Relaxed structures from a DFT study of these cases:
- the reaction Al* + F* + CH3OH(g) → Al(OCH3)* + HF(g) at a top Al atom (originally bonded to 3 O and 3 F) on fluorinated α-Al2O3(0001), with 15.3 F per nm²
- the reaction Al(OCH3)* + 2 F* → Al vacancy + AlF2(OCH3)(g) at a top Al atom (originally bonded to 3 O and 3 F) on fluorinated α-Al2O3(0001), with 15.3 F per nm²
- the reaction Al* + 3 F* → Al vacancy + AlF3(g) at a top Al atom (originally bonded to 3 O and 3 F) on fluorinated α-Al2O3(0001), with 15.3 F per nm²
- the reaction Al* + 3 F* + CH3OH(g) → Al vacancy + AlF2(OCH3)(g) + HF(g) at a top Al atom (originally bonded to 3 O and 3 F) on fluorinated α-Al2O3(0001), with 15.3 F per nm²
- gaseous AlF2(OCH3)
- the reaction Al* + F* + Si(CH3)3(OCH3)(g) → Al(OCH3)* + SiF(CH3)3(g) at a top Al atom (originally bonded to 3 O and 3 F) on fluorinated α-Al2O3(0001), with 15.3 F per nm²
- the reaction Al* + 3 F* + Si(CH3)3(OCH3)(g) → Al vacancy + AlF2(OCH3)(g) + SiF(CH3)3(g) at a top Al atom (originally bonded to 3 O and 3 F) on fluorinated α-Al2O3(0001), with 15.3 F per nm²
- a top Al atom (originally bonded to 3 O and 3 F) carrying 1 OCH3 (the surface has 1 F fewer) on fluorinated α-Al2O3(0001), with 15.3 F per nm²

They can include metastable forms and reference structures, such as a clean host or a free molecule. Learned potentials proposed many of the starting structures, and made any amorphous part.

A slab (42 Al, 1 C, 41 F, 3 H and 43 O atoms), relaxed in r2SCAN+rVV10 with the first 28 atoms held:
130
Lattice="12.5758 0 0 -6.2879 10.891 0 0 0 25" pbc="T T F"
F 10.91 0.639 6
F 1.387 1.123 6.001
F 3.873 1.349 6.001
F 6.419 2.195 6.001
F 9.472 2.679 6
F -0.618 2.905 6
F 1.928 3.751 6
F 4.981 4.235 6
F 7.466 4.461 6
F -2.563 5.307 6
F 0.489 5.791 6
F 2.975 6.017 6
F 5.521 6.863 6
F -4.002 7.347 6
F -1.516 7.573 6
F 1.03 8.419 6.001
F 4.082 8.903 6
F 6.568 9.129 6
F -3.462 9.975 6
F -0.409 10.459 6
F 2.077 10.684 6
Al 5.391 1.038 6.824
Al 0.899 2.593 6.824
Al 8.984 4.149 6.824
Al 4.492 5.705 6.824
Al 0.001 7.261 6.824
Al -4.491 8.817 6.824
Al 3.594 10.373 6.824
Al 2.694 0.518 7.153
Al 10.781 2.073 7.152
Al 6.289 3.631 7.153
Al 1.798 5.186 7.152
Al -2.695 6.743 7.152
Al 5.391 8.299 7.154
Al 0.899 9.853 7.152
O 4.28 0.076 8.066
O 6.779 0.555 8.067
O 9.604 0.923 8.064
O -0.21 1.633 8.065
O 2.288 2.112 8.065
O 5.115 2.48 8.066
O 7.873 3.187 8.066
O 10.371 3.668 8.065
O 0.623 4.036 8.065
O 3.383 4.743 8.065
O 5.881 5.224 8.067
O 8.705 5.592 8.066
O -1.11 6.3 8.065
O 1.388 6.78 8.064
O 4.216 7.146 8.065
O 6.974 7.856 8.067
O -3.104 8.335 8.066
O -0.278 8.703 8.065
O 2.483 9.411 8.065
O 4.981 9.89 8.068
O -4.769 10.259 8.068
Al -0.001 0.001 8.888
Al 8.088 1.554 8.879
Al 3.595 3.112 8.879
Al -0.897 4.667 8.878
Al 7.186 6.227 8.882
Al 2.698 7.779 8.876
Al -1.798 9.334 8.879
Al 5.392 1.036 9.424
Al 0.9 2.592 9.423
Al 8.983 4.149 9.423
Al 4.496 5.709 9.429
Al -0.001 7.26 9.423
Al -4.498 8.819 9.43
Al 3.6 10.366 9.43
O 8.366 0.109 10.244
O 11.192 0.491 10.232
O 1.115 0.962 10.242
O 3.872 1.67 10.24
O 6.699 2.034 10.243
O 9.197 2.515 10.24
O -0.621 3.229 10.235
O 2.206 3.593 10.241
O 4.707 4.073 10.242
O 7.463 4.776 10.242
O -2.287 5.151 10.239
O 0.212 5.629 10.239
O 2.965 6.329 10.235
O 8.297 7.185 10.244
O -1.521 7.892 10.242
O 1.303 8.261 10.241
O 3.802 8.729 10.24
O 6.56 9.45 10.25
O -3.184 9.818 10.243
O -0.682 10.296 10.242
O 5.799 6.709 10.251
Al 2.698 0.523 11.16
Al 10.785 2.076 11.152
Al 6.29 3.624 11.161
Al 1.794 5.182 11.158
Al -2.695 6.742 11.16
Al 5.387 8.31 11.203
Al 0.899 9.85 11.16
Al 0 0.001 11.489
Al 8.091 1.552 11.473
Al 3.596 3.115 11.473
Al -0.9 4.669 11.471
Al 7.187 6.213 11.473
Al 2.692 7.768 11.462
Al -1.796 9.336 11.474
F 7.068 0.395 12.315
F 9.607 1.244 12.313
F -0.468 1.502 12.299
F 2.572 1.962 12.312
F 5.109 2.795 12.311
F 7.602 3.017 12.312
F -1.932 3.516 12.305
F 0.613 4.351 12.308
F 3.106 4.58 12.31
F 6.163 5.056 12.314
F 8.705 5.903 12.307
F -1.383 6.137 12.309
F 1.658 6.62 12.305
F 4.192 7.416 12.311
F 6.709 7.659 12.339
F -2.824 8.181 12.312
F -0.282 9.022 12.312
F 2.209 9.232 12.315
F -4.755 10.595 12.318
F -2.273 10.807 12.309
O 5.247 9.748 12.365
C 5.072 9.719 13.788
H 4.101 9.288 14.021
H 5.862 9.125 14.248
H 5.108 10.74 14.165

A molecule (1 Al, 1 C, 2 F, 3 H and 1 O atoms), relaxed in r2SCAN+rVV10:
8
pbc="F F F"
Al 0.565 -1.298 0.63
F -0.492 -1.47 1.868
F 1.75 -2.407 0.455
O 0.461 -0.034 -0.445
C -0.401 1.075 -0.59
H -0.86 1.051 -1.581
H -1.196 1.084 0.161
H 0.174 1.999 -0.499

A molecule (2 Al, 2 C, 4 F, 6 H and 2 O atoms), relaxed in r2SCAN+rVV10:
16
pbc="F F F"
Al -1.156 -0.595 0.397
F -2.466 0.293 0.841
F -1.3 -2.231 0.453
O -0.44 0.114 -1.11
C -1.135 0.731 -2.21
H -0.647 1.673 -2.459
H -2.165 0.928 -1.917
H -1.11 0.058 -3.065
Al 1.156 0.595 -0.397
F 2.466 -0.294 -0.841
F 1.302 2.231 -0.454
O 0.439 -0.114 1.11
C 1.134 -0.731 2.211
H 0.662 -1.684 2.442
H 2.171 -0.905 1.927
H 1.088 -0.069 3.073
